CsKPbF6 (P3m1)

CsKPbF6 was modelled from Cs2PbF6 (P-3m1; itself a constructed crystal) by replacing 50% of the Cs by K in an ordered pattern.

Method
Structure relaxed by HSE06 in our DFT code. Also run on that structure: TPSS (VASP). Relaxed separately: r2SCAN (our DFT code) and the machine-learned potential SevenNet-0.

Computing times, on virtual CPUs of a shared AMD EPYC server
Method | k-points | One run
HSE06 (our DFT code) | 5×5×5 | 51 s on 2 CPUs
r2SCAN (our DFT code) | 5×5×5 | 29 s on 1 CPU
TPSS (VASP) | 5×5×5 | not given
HISS (our DFT code) | 4×4×4 | 45 s on 2 CPUs
HSE06+BSE (VASP) | 4×4×5 | not given
SevenNet-0 | n/a | under 1 s on 1 CPU
One run is the wall time to compute the 9-atom cell from scratch, at fixed geometry with those k-points, plus any analysis of its bands, orbitals and charges, which differs between methods. Semilocal runs correct the energies, forces and stresses of HISS (our DFT code) for a coarse k-mesh, and a single run's time leaves them out. The time of a method with +BSE in its name includes its semilocal bands and screening, but not the run whose gap it borrows.

Spin-orbit coupling is left out of the properties listed below, though the crystal holds Pb.

Structure
The crystal is trigonal, P3m1 (No. 156), with a = 6.336 Å, c = 4.964 Å. Its sites are F 3d (0.1587, 0.3173, 0.766), 3d (0.3140, 0.1570, 0.221); K 1b (1/3, 2/3, 0.349); Cs 1c (2/3, 1/3, 0.701); Pb 1a (0, 0, 0.992). Pb has 6 F at 2.06 to 2.07 Å.

Stability
At 0 K, HSE06 finds it unstable, with imaginary vibration at the zone centre (down to 44i cm⁻¹).

Properties
Property | HSE06 | r2SCAN | SevenNet-0 | TPSS
Band gap (eV) | 5.87 | 4.37 | n/a | 4.21
Formation energy (eV/atom) | −2.469 | −2.623 | −2.398 | n/a
Volume per atom (Å³) | 19.18 | 18.22 | 19.90 | n/a
Harmonic-mean electron mass (m_e) | n/a | 1.003 | n/a | 1.033

LDA in the program GPAW disagrees on the volume per atom, giving 16.40 Å³. Excitons were added by the Bethe-Salpeter equation (HSE06+BSE, in VASP), on PBEsol bands moved rigidly to the gap of HSE06. In tests, such excitons' binding energies lay up to 35% above those of published calculations. The ions are held still. In a polar crystal their screening weakens the real binding, at times severalfold if it is well under 1 eV. The equation's k-mesh and limited bands can put its refractive index 5% off, or 10% near the absorption edge. HSE06's gap is often 1 to 3 eV too narrow in a wide-gap crystal, and about 1 eV in a thin film, which puts the excitons too low by as much, and an index up to 15% too high. In HSE06+BSE, the lowest direct exciton's binding energy is 2.95 eV, the lowest bright exciton's energy is 3.46 eV and the mean refractive index at 589 nm is 1.61. The binding energy counts from the smallest direct gap, and that exciton is dark or weak.